Relaxed surfaces of ThCuNiGe2 (P4/nmm)

Miller indices refer to the conventional cell with roughly a = 4.2 Å, c = 9.9 Å. A slab's termination, or an adsorbate's site, needn't be the most stable one. Unless it was free, the lattice is the bulk crystal's, which may come from another functional.

A (001) slab (4 Cu, 8 Ge, 4 Ni and 4 Th atoms), relaxed in RPBE with the first 6 atoms held:
20
Lattice="4.2083 0 0 0 8.4166 0 0 0 25.7061" pbc="T T F"
Ge 1.052 3.156 11.387
Ge 1.052 7.365 11.387
Th 3.156 1.052 12.673
Th 3.156 5.26 12.673
Ge 1.052 3.156 13.955
Ge 1.052 7.365 13.955
Th 1.052 3.156 8.23
Ge 3.156 0.979 8.947
Ge 3.156 5.334 8.947
Ni 1.052 1.045 10.208
Ni 3.156 3.156 10.206
Ni 1.052 5.268 10.208
Ni 3.156 7.365 10.279
Cu 3.156 7.365 15.198
Cu 1.052 1.116 15.303
Cu 3.156 3.156 15.328
Cu 1.052 5.196 15.303
Ge 3.156 1.054 16.71
Ge 3.156 5.258 16.71
Th 1.052 7.365 17.365

A (001) slab with H added as an adsorbate (8 Cu, 16 Ge, 1 H, 8 Ni and 8 Th atoms), relaxed in RPBE with the first 26 atoms held:
41
Lattice="8.4166 0 0 0 8.4166 0 0 0 25.7061" pbc="T T F"
Th 1.052 3.156 6.98
Th 5.26 3.156 6.98
Ge 3.156 0.979 7.697
Ge 7.365 0.979 7.697
Ge 3.156 5.334 7.697
Ge 7.365 5.334 7.697
Ni 1.052 1.045 8.958
Ni 5.26 1.045 8.958
Ni 3.156 3.156 8.956
Ni 7.365 3.156 8.956
Ni 1.052 5.268 8.958
Ni 5.26 5.268 8.958
Ni 3.156 7.365 9.029
Ni 7.365 7.365 9.029
Ge 1.052 3.156 10.137
Ge 5.26 3.156 10.137
Ge 1.052 7.365 10.137
Ge 5.26 7.365 10.137
Th 3.156 1.052 11.423
Th 7.365 1.052 11.423
Th 3.156 5.26 11.423
Th 7.365 5.26 11.423
Ge 1.052 3.156 12.705
Ge 5.26 3.156 12.705
Ge 1.052 7.365 12.705
Ge 5.26 7.365 12.705
Cu 3.156 7.325 13.915
Cu 0.975 1.1 14.048
Cu 5.337 1.1 14.048
Cu 3.156 3.154 13.985
Cu 0.995 5.212 14.048
Cu 5.317 5.212 14.048
Cu 7.365 7.375 13.964
Cu 7.365 3.152 14.137
Ge 3.156 1.085 15.281
Ge 3.156 5.192 15.33
Ge 7.365 0.99 15.517
Ge 7.365 5.326 15.497
Th 1.216 7.362 16.221
Th 5.096 7.362 16.221
H 3.156 7.378 17.538

A (001) slab with H added as an adsorbate (8 Cu, 16 Ge, 1 H, 8 Ni and 8 Th atoms), relaxed in RPBE with the first 26 atoms held:
41
Lattice="8.4166 0 0 0 8.4166 0 0 0 25.7061" pbc="T T F"
Th 1.052 7.365 7.092
Th 5.26 7.365 7.092
Ge 3.156 1.054 7.747
Ge 7.365 1.054 7.747
Ge 3.156 5.258 7.747
Ge 7.365 5.258 7.747
Cu 3.156 3.156 9.128
Cu 7.365 3.156 9.128
Cu 1.052 1.116 9.153
Cu 5.26 1.116 9.153
Cu 1.052 5.196 9.153
Cu 5.26 5.196 9.153
Cu 3.156 7.365 9.258
Cu 7.365 7.365 9.258
Ge 1.052 3.156 10.501
Ge 5.26 3.156 10.501
Ge 1.052 7.365 10.501
Ge 5.26 7.365 10.501
Th 3.156 1.052 11.783
Th 7.365 1.052 11.783
Th 3.156 5.26 11.783
Th 7.365 5.26 11.783
Ge 1.052 3.156 13.069
Ge 5.26 3.156 13.069
Ge 1.052 7.365 13.069
Ge 5.26 7.365 13.069
Ni 3.156 7.268 14.122
Ni 1.009 1.046 14.235
Ni 5.304 1.046 14.235
Ni 3.156 2.988 14.202
Ni 7.365 3.162 14.234
Ni 0.984 5.278 14.239
Ni 5.328 5.278 14.239
Ni 7.365 7.361 14.226
Ge 3.156 5.245 15.345
Ge 3.156 0.865 15.407
Ge 7.365 1.042 15.522
Ge 7.365 5.256 15.54
Th 1.212 3.116 16.318
Th 5.101 3.116 16.318
H 3.156 3.106 17.621

A (001) slab with CH3 added as an adsorbate (1 C, 8 Cu, 16 Ge, 3 H, 8 Ni and 8 Th atoms), relaxed in RPBE with the first 26 atoms held:
44
Lattice="8.4166 0 0 0 8.4166 0 0 0 25.7061" pbc="T T F"
Th 1.052 3.156 6.98
Th 5.26 3.156 6.98
Ge 3.156 0.979 7.697
Ge 7.365 0.979 7.697
Ge 3.156 5.334 7.697
Ge 7.365 5.334 7.697
Ni 1.052 1.045 8.958
Ni 5.26 1.045 8.958
Ni 3.156 3.156 8.956
Ni 7.365 3.156 8.956
Ni 1.052 5.268 8.958
Ni 5.26 5.268 8.958
Ni 3.156 7.365 9.029
Ni 7.365 7.365 9.029
Ge 1.052 3.156 10.137
Ge 5.26 3.156 10.137
Ge 1.052 7.365 10.137
Ge 5.26 7.365 10.137
Th 3.156 1.052 11.423
Th 7.365 1.052 11.423
Th 3.156 5.26 11.423
Th 7.365 5.26 11.423
Ge 1.052 3.156 12.705
Ge 5.26 3.156 12.705
Ge 1.052 7.365 12.705
Ge 5.26 7.365 12.705
Cu 3.155 7.373 13.899
Cu 0.98 1.098 14.05
Cu 3.155 3.148 13.976
Cu 0.972 5.214 14.047
Cu 5.347 5.214 14.046
Cu 7.366 7.357 13.973
Cu 5.337 1.098 14.05
Cu 7.365 3.153 14.14
Ge 3.16 1.101 15.298
Ge 3.161 5.212 15.273
Ge 7.367 0.973 15.519
Ge 7.368 5.329 15.527
Th 1.25 7.36 16.246
Th 5.077 7.36 16.225
C 3.044 7.326 18.238
H 2.523 6.427 18.634
H 2.535 8.219 18.664
H 4.002 7.311 18.805

A (001) slab with CH3 added as an adsorbate (1 C, 8 Cu, 16 Ge, 3 H, 8 Ni and 8 Th atoms), relaxed in RPBE with the first 26 atoms held:
44
Lattice="8.4166 0 0 0 8.4166 0 0 0 25.7061" pbc="T T F"
Th 1.052 3.156 6.98
Th 5.26 3.156 6.98
Ge 3.156 0.979 7.697
Ge 7.365 0.979 7.697
Ge 3.156 5.334 7.697
Ge 7.365 5.334 7.697
Ni 1.052 1.045 8.958
Ni 5.26 1.045 8.958
Ni 3.156 3.156 8.956
Ni 7.365 3.156 8.956
Ni 1.052 5.268 8.958
Ni 5.26 5.268 8.958
Ni 3.156 7.365 9.029
Ni 7.365 7.365 9.029
Ge 1.052 3.156 10.137
Ge 5.26 3.156 10.137
Ge 1.052 7.365 10.137
Ge 5.26 7.365 10.137
Th 3.156 1.052 11.423
Th 7.365 1.052 11.423
Th 3.156 5.26 11.423
Th 7.365 5.26 11.423
Ge 1.052 3.156 12.705
Ge 5.26 3.156 12.705
Ge 1.052 7.365 12.705
Ge 5.26 7.365 12.705
Cu 3.149 7.365 13.942
Cu 7.372 7.365 13.941
Cu 5.262 1.107 14.037
Cu 5.262 5.205 14.037
Cu 1.053 1.111 14.059
Cu 3.149 3.156 14.067
Cu 7.372 3.156 14.068
Cu 1.053 5.201 14.059
Ge 3.162 1.052 15.42
Ge 7.36 1.05 15.42
Ge 3.162 5.261 15.42
Ge 7.36 5.262 15.42
Th 5.26 7.365 16.118
Th 1.055 7.365 16.321
C 1.064 7.365 18.812
H 0.553 6.473 19.224
H 2.083 7.365 19.241
H 0.553 8.256 19.224

A (001) slab with CH3 added as an adsorbate (1 C, 8 Cu, 16 Ge, 3 H, 8 Ni and 8 Th atoms), relaxed in RPBE with the first 26 atoms held:
44
Lattice="8.4166 0 0 0 8.4166 0 0 0 25.7061" pbc="T T F"
Th 1.052 7.365 7.092
Th 5.26 7.365 7.092
Ge 3.156 1.054 7.747
Ge 7.365 1.054 7.747
Ge 3.156 5.258 7.747
Ge 7.365 5.258 7.747
Cu 3.156 3.156 9.128
Cu 7.365 3.156 9.128
Cu 1.052 1.116 9.153
Cu 5.26 1.116 9.153
Cu 1.052 5.196 9.153
Cu 5.26 5.196 9.153
Cu 3.156 7.365 9.258
Cu 7.365 7.365 9.258
Ge 1.052 3.156 10.501
Ge 5.26 3.156 10.501
Ge 1.052 7.365 10.501
Ge 5.26 7.365 10.501
Th 3.156 1.052 11.783
Th 7.365 1.052 11.783
Th 3.156 5.26 11.783
Th 7.365 5.26 11.783
Ge 1.052 3.156 13.069
Ge 5.26 3.156 13.069
Ge 1.052 7.365 13.069
Ge 5.26 7.365 13.069
Ni 7.363 7.242 14.107
Ni 1.109 1.047 14.237
Ni 5.203 1.046 14.233
Ni 7.365 2.932 14.174
Ni 3.157 3.16 14.242
Ni 1.145 5.28 14.239
Ni 5.162 5.282 14.237
Ni 3.156 7.36 14.235
Ge 7.363 5.21 15.289
Ge 7.366 0.832 15.396
Ge 3.156 1.045 15.544
Ge 3.155 5.244 15.569
Th 0.87 3.104 16.315
Th 5.442 3.103 16.329
C 7.264 3.121 18.341
H 6.665 2.281 18.762
H 6.841 4.06 18.758
H 8.223 3.012 18.895
